Relaxed structures: RuAl(110) on ZrO2(111) (baddeleyite structure)

The metal film is strained to fit the substrate, and the learned potential PET-MAD placed it. DFT then relaxed the substrate's upper half and the film's two nearest planes, with the rest of the film rigid.

The substrate's slab alone (24 O and 12 Zr atoms), relaxed in r2SCAN+rVV10:
36
Lattice="7.3281 0 0 -3.1438 6.7435 0 0 0 27.0938" pbc="T T F"
O 3.321 3.567 5.5
O -1.075 2.902 5.769
O 1.007 5.459 5.839
O -2.502 6.27 6.024
Zr 2.987 5.273 6.437
Zr -0.751 4.881 6.503
Zr 4.346 2.312 6.693
Zr 0.361 1.599 6.773
O 5.783 0.697 7.093
O 2.431 1.574 7.156
O 4.626 4.117 7.619
O 0.308 3.471 7.751
O -0.534 5.826 8.326
O 2.45 5.175 8.499
O 0.43 0.945 8.73
O 4.364 1.859 8.908
Zr 2.452 0.881 9.282
Zr 5.877 0.402 9.359
Zr 0.571 4.445 9.516
Zr 3.999 3.961 9.652
O 2.143 2.976 9.977
O -1.299 3.893 10.163
O 0.857 6.41 10.381
O 3.842 5.771 10.563
O 6.141 1.373 11.14
O 1.826 0.728 11.265
O 4.034 3.286 11.754
O 0.686 4.139 11.779
Zr -1.218 3.243 12.12
Zr 2.118 2.526 12.192
Zr 0.332 6.31 12.443
Zr 4.063 6.711 12.382
O -1.498 5.314 12.862
O 2.309 6.122 13.049
O 0.211 1.943 13.122
O 3.146 1.273 13.381

The strained film alone (16 Al and 16 Ru atoms), relaxed in r2SCAN+rVV10:
32
Lattice="7.3281 0 0 -3.1438 6.7435 0 0 0 27.0938" pbc="T T F"
Ru 2.531 0.28 15.402
Al 4.886 1.123 15.437
Ru -0.087 1.966 15.402
Al 2.268 2.809 15.437
Ru 4.623 3.652 15.402
Al -0.35 4.495 15.437
Ru 2.005 5.338 15.402
Al 4.361 6.181 15.437
Ru 6.195 0.279 17.524
Al 1.221 1.122 17.501
Ru 3.577 1.965 17.524
Al 5.932 2.808 17.501
Ru 0.959 3.651 17.524
Al 3.314 4.494 17.501
Ru -1.659 5.337 17.524
Al 0.696 6.18 17.501
Ru 2.531 0.28 19.598
Al 4.886 1.123 19.598
Ru -0.087 1.965 19.598
Al 2.268 2.808 19.598
Ru 4.623 3.651 19.598
Al -0.35 4.494 19.598
Ru 2.005 5.337 19.598
Al 4.36 6.18 19.598
Ru 6.195 0.28 21.703
Al 1.222 1.123 21.703
Ru 3.577 1.965 21.703
Al 5.932 2.808 21.703
Ru 0.959 3.651 21.703
Al 3.314 4.494 21.703
Ru -1.659 5.337 21.703
Al 0.696 6.18 21.703
